Hexagonal BeAl2P2S from first principles

BeAl2P2S was derived from BeSc2P2Se (P-6m2; itself a randomly generated crystal) by replacing Se by S, then replacing Sc by Al.

Method
r2SCAN: meta-GGA DFT (VASP), gave the structure
PBE: plane-wave DFT (VASP), relaxed for itself
PET-MAD-S 1.6+D3(BJ): machine-learned potential, relaxed for itself

Computing times, on virtual CPUs of a shared server
Method | k-points | One run
r2SCAN (VASP) | 8×8×3 | not given
r2SCAN (GPAW) | 8×8×3 | 59 s on 2 CPUs
PBE (VASP) | 8×8×3 | not given
rSCAN (GPAW) | 8×8×3 | 79 s on 2 CPUs
PET-MAD-S 1.6+D3(BJ) | n/a | under 1 s on 1 CPU
One run is the wall time to compute the 6-atom cell from scratch, at fixed geometry with those k-points, plus any analysis of its bands, orbitals and charges, which differs between methods.

A machine-learned potential finds that this structure, once disturbed, distorts and gains at least 262 meV per atom. The formation energy's elemental references include orthorhombic P and the S8 molecule.

Structure
The crystal is hexagonal (P-6m2). Its primitive cell in POSCAR format:
BeAl2P2S
1.0
3.7197 0 0
-1.8598 3.2213 0
0 0 9.3071
Be P Al S
1 2 2 1
Direct
0.6667 0.3333 0.5
0.6667 0.3333 0.2859
0.6667 0.3333 0.7141
0.3333 0.6667 0.1779
0.3333 0.6667 0.8221
0 0 0

Stability
At 0 K, PBE finds it unstable, with imaginary vibration at the zone centre (down to 67i cm⁻¹).

Properties
Property | Method and value
Band gap (eV) | r2SCAN gives 0.73, PBE gives 0.46
Formation energy (eV/atom) | r2SCAN gives −0.408, PBE gives −0.308, PET-MAD-S 1.6+D3(BJ) gives −0.404
Volume per atom (Å³) | r2SCAN gives 18.59, PBE gives 18.88, PET-MAD-S 1.6+D3(BJ) gives 18.37
Harmonic-mean electron mass (m_e) | r2SCAN gives 0.359, PBE gives 0.356
Harmonic-mean hole mass (m_e) | r2SCAN gives 0.42, PBE gives 0.41

In r2SCAN the gap is indirect; the valence edge is mainly P p; the conduction edge is mainly Be p and Al s.